Relaxed surfaces of InS2K2HF2 (C2221)

Miller indices refer to the conventional cell with roughly a = 19.7 Å, b = 5.5 Å, c = 5.5 Å. A slab's termination, or an adsorbate's site, needn't be the most stable one. Unless it was free, the lattice is the bulk crystal's, which may come from another functional.

A (100) slab (8 F, 4 H, 4 In, 8 K and 8 S atoms), relaxed in r2SCAN+rVV10:
32
Lattice="5.4836 0 0 0 5.4838 0 0 0 35.8514" pbc="T T F"
H 0 2.742 8.01
F 0.803 1.939 8.064
F 4.681 3.545 8.064
K 0 0 9.448
K 2.742 2.742 9.448
S 2.742 0 11.278
S 0 2.742 11.314
In 1.369 1.372 12.843
In 4.114 4.112 12.843
S 0 0 14.391
S 2.742 2.742 14.389
K 2.742 0 16.225
K 0 2.742 16.224
H 0 0 17.911
F 0.806 0.805 17.912
F 3.547 1.937 17.94
H 2.742 2.742 17.94
F 1.936 3.547 17.94
F 4.678 4.678 17.912
K 2.742 0 19.627
K 0 2.742 19.626
S 0 0 21.462
S 2.742 2.742 21.461
In 4.111 1.37 23.008
In 1.373 4.114 23.008
S 2.742 0 24.538
S 0 2.742 24.573
K 0 0 26.403
K 2.742 2.742 26.404
H 2.742 0 27.842
F 3.545 0.803 27.788
F 1.939 4.681 27.788

A (100) slab (8 F, 4 H, 4 In, 8 K and 8 S atoms), relaxed in r2SCAN+rVV10 with the first 16 atoms held:
32
Lattice="5.4836 0 0 0 5.4838 0 0 0 34.0473" pbc="T T F"
S 2.742 0 13.015
S 0 2.742 13.014
In 1.37 1.371 14.561
In 4.113 4.113 14.561
S 0 0 16.108
S 2.742 2.742 16.107
K 2.742 0 17.939
K 0 2.742 17.94
H 0 0 19.627
F 0.805 0.805 19.627
F 4.678 4.678 19.627
F 3.547 1.937 19.654
H 2.742 2.742 19.654
F 1.936 3.547 19.654
K 2.742 0 21.341
K 0 2.742 21.342
K 0 0 7.828
K 2.742 2.742 7.829
H 2.742 0 9.475
F 3.547 0.806 9.452
F 0.806 1.936 9.467
H 0 2.742 9.491
F 4.678 3.548 9.467
F 1.936 4.678 9.452
K 0 0 11.271
K 2.742 2.742 11.271
S 0 0 23.089
S 2.742 2.742 23.088
In 4.112 1.371 24.687
In 1.371 4.112 24.687
S 2.742 0 26.181
S 0 2.742 26.181

A (510) slab (16 F, 8 H, 8 In, 16 K and 16 S atoms), relaxed in r2SCAN+rVV10:
64
Lattice="5.4838 0 0 0 17.063 0 0 0 27.9245" pbc="T T F"
S 2.553 11.301 7.726
F 3.416 5.682 7.819
K 2.74 8.125 7.939
H 2.755 4.888 8.254
K 2.806 1.558 8.523
In 3.668 13.232 8.608
S 3.014 15.474 8.644
F 2.054 4.096 8.729
S 5.409 8.876 9.395
F 4.694 3.037 9.458
K 5.436 5.524 9.505
In 1.247 10.909 9.804
H 0.018 2.415 9.86
K 0.198 16.215 10.16
F 0.885 1.73 10.276
S 0.011 12.997 10.264
F 3.604 0.942 11.07
S 2.684 6.742 11.054
K 2.716 3.481 11.271
In 4.072 8.737 11.492
H 2.827 0.307 11.555
S 2.717 10.794 11.824
K 2.789 14.189 11.854
F 2.01 16.724 12.082
S 5.442 4.56 12.729
F 4.742 15.785 12.699
K 0.031 1.277 12.881
In 1.339 6.581 13.124
H 0.045 15.131 13.162
K 0.025 11.879 13.353
S 5.463 8.612 13.537
F 0.857 14.459 13.63
F 3.599 13.582 14.295
S 2.721 2.366 14.387
K 2.767 16.162 14.571
In 4.081 4.397 14.8
H 2.787 12.91 14.762
K 2.773 9.701 15.043
S 2.701 6.418 15.196
F 2 12.256 15.225
F 4.752 11.317 15.842
S 5.459 0.184 16.101
K 0.047 13.852 16.07
In 1.33 2.241 16.432
H 0.085 10.671 16.37
K 5.458 7.497 16.653
S 5.426 4.236 16.871
F 0.862 10.036 16.855
F 3.627 9.248 17.649
S 2.753 15.044 17.66
K 2.94 11.826 17.765
In 3.989 0.069 18.12
H 2.759 8.563 18.064
K 2.694 5.454 18.42
S 2.667 2.102 18.529
F 1.952 7.941 18.466
F 4.796 6.882 19.196
S 0.272 12.566 19.28
In 0.926 14.809 19.317
K 0.064 9.42 19.401
H 0.014 6.09 19.67
K 5.482 2.852 19.985
F 0.674 5.296 20.105
S 5.295 16.74 20.199

A (201) slab (24 F, 12 H, 12 In, 24 K and 24 S atoms), relaxed in r2SCAN+rVV10 with the first 46 atoms held:
96
Lattice="10.9672 0 0 -2.7418 11.5448 0 0 0 30.037" pbc="T T F"
S 0 1.243 12.134
S 5.484 1.243 12.134
F -0.805 8.748 12.114
F 4.678 8.748 12.114
K 2.742 6.88 12.207
K 8.225 6.88 12.207
In 1.37 3.256 12.606
In 6.854 3.256 12.606
K 0 11.177 13.004
K 5.484 11.177 13.004
S 0 5.269 13.077
S 5.484 5.269 13.077
F 1.936 9.309 13.097
F 7.42 9.309 13.097
H 2.742 9.692 13.805
H 8.225 9.692 13.805
S 2.742 2.547 14.546
S 8.225 2.547 14.546
F -1.936 10.074 14.514
F 3.547 10.074 14.514
K 0 8.183 14.62
K 5.484 8.183 14.62
In 4.113 4.558 15.018
In 9.597 4.558 15.018
K 0 0.934 15.417
K 5.484 0.934 15.417
S 2.742 6.57 15.49
S 8.225 6.57 15.49
F 0.805 10.588 15.523
F 6.289 10.588 15.523
H 0 10.97 16.232
H 5.484 10.97 16.232
F -0.805 11.353 16.94
F 4.678 11.353 16.94
S 0 3.848 16.96
S 5.484 3.848 16.96
K 2.742 9.485 17.033
K 8.225 9.485 17.033
In 1.37 5.861 17.431
In 6.854 5.861 17.431
K 2.742 2.237 17.83
K 8.225 2.237 17.83
F 4.678 0.369 17.923
F 10.162 0.369 17.923
S 0 7.874 17.903
S 5.484 7.874 17.903
S 4.322 2.809 7.815
S -0.265 2.711 8.121
F 1.671 6.885 8.214
F 7.246 6.957 8.157
K 5.497 8.807 8.212
K 0.022 8.826 8.27
In 1.998 2.297 8.687
H 2.539 7.168 8.757
H 8.077 7.223 8.754
F 3.54 7.57 9.365
F 9.055 7.604 9.424
K 5.403 5.529 9.545
S 2.796 0.077 9.664
K -0.137 5.538 9.727
S 5.538 11.35 9.755
In 4.569 1.867 10.033
In 9.466 1.847 10.138
S 8.037 3.882 10.563
S 2.738 3.852 10.659
F 6.259 7.93 10.682
F 0.819 8.053 10.677
K 2.853 9.898 10.658
K 8.24 9.942 10.665
H 5.493 8.341 11.386
H 0.012 8.397 11.403
H 0.007 0.724 18.648
H 5.501 0.768 18.635
F 6.279 1.184 19.33
F 0.803 1.063 19.383
S 8.223 5.256 19.376
K 5.51 10.722 19.367
K 0.105 10.758 19.384
S 2.544 5.246 19.483
In 3.98 7.284 19.904
In -0.919 7.233 19.998
K 5.339 3.604 20.293
S 2.81 9.335 20.289
S 8.275 9.021 20.364
K -0.081 3.565 20.511
F 3.549 1.552 20.622
F 9.047 1.511 20.665
H 2.567 1.874 21.293
H 8.051 1.98 21.264
In 7.48 6.805 21.351
K -0.006 0.23 21.786
K 5.536 0.376 21.794
F 7.207 2.316 21.797
F 1.716 2.091 21.896
S 5.215 6.411 21.92
S -1.161 6.297 22.219
